Crystal record: Zr4Mn3Rh (P4/mmm)

This crystal was modelled from Ti4Mn3Rh (P4/mmm; itself a constructed crystal) by replacing Ti by Zr.

r2SCAN: meta-GGA DFT (VASP), gave the structure
PBEsol: plane-wave DFT (VASP), relaxed for itself
PET-OMat-S: machine-learned potential, relaxed for itself
LDA: plane-wave DFT (GPAW), at the r2SCAN geometry

Computing times, on virtual CPUs of a shared Intel Xeon server
Method | k-points | One run
r2SCAN (VASP) | 12×12×3 | not given
PBEsol (VASP) | 12×12×3 | not given
LDA (GPAW) | 12×12×3 | 5.5 min on 6 CPUs
LAK (VASP) | 12×12×3 | not given
PET-OMat-S | n/a | under 1 s on 1 CPU
PBEsol+DMFT (w2dynamics) | 10×10×2 | not given
One run is the wall time to compute the 8-atom cell from scratch, at fixed geometry with those k-points, plus any analysis of its bands, orbitals and charges, which differs between methods. DMFT's k-points and times are for primitive cells, which can have fewer atoms, and one run covers its bands and all the iterations of its loop.

r2SCAN tends to overstate a metal's moments. The formation energy's elemental references include antiferromagnetic fcc Mn. Optical values are for the mean permittivity over polarisations, from direct transitions, broadened by 0.1 eV or more, and lack excitons, local fields and phonons. They have a k-mesh of their own (18×18×4), which can leave them a few per cent off. Free electrons have Gaussian fillings of 0.2 eV here, and an assumed damping of 0.1 eV. In tests on known metals, the reflectance of orange or red light was typically 5 points off, but up to 30 in coloured ones such as copper and gold. In tests on known crystals, the index and extinction at 193 nm were typically 0.1 off, and at times 0.6. The spins were started parallel, and another order may lie lower. A review of the runs doubts the spin moment per atom from LDA (GPAW) and WC (FLEUR), as the result may owe much to the strain of another method's geometry.

Property | r2SCAN | PBEsol | PET-OMat-S | LDA
Formation energy (eV/atom) | −0.239 | −0.275 | −0.294 | n/a
Spin moment per atom (μB) | 0.85 | 0.15 | n/a | 0.24
Volume per atom (Å³) | 18.35 | 15.99 | 16.60 | n/a
Reflectance at 589 nm (%) | 47.1 | 57.9 | n/a | n/a
Refractive index at 589 nm | 2.37 | 3.88 | n/a | n/a
Extinction coefficient at 193 nm | 2.35 | 2.72 | n/a | n/a

It has no band gap in r2SCAN. All-electron WC in the program FLEUR has no result, as it didn't converge within the allowed steps. Dynamical mean-field theory (PBEsol+DMFT in w2dynamics; U = 6 eV and J = 0.76 eV on Mn d; U = 4.5 eV and J = 0.67 eV on Rh d) describes the paramagnet at 600 K. Such results depend on U and J. The paramagnet is a metal whose quasiparticles are damped, so its mass enhancement is rough. It has a mass enhancement of 2.7 and unscreened d moments of up to 2.1 μB.

At 0 K, PET-OMat-S finds no imaginary vibration in a supercell of 32 atoms.

The crystal is tetragonal (P4/mmm). Its primitive cell in POSCAR format:
Zr4Mn3Rh
1.0
2.3232 0 2.3232
2.3232 0 -2.3232
0 13.6006 0
Zr Mn Rh
4 3 1
Direct
0 0 0.1272
0 0 0.8728
0 0 0.3795
0 0 0.6205
0.5 0.5 0
0.5 0.5 0.256
0.5 0.5 0.744
0.5 0.5 0.5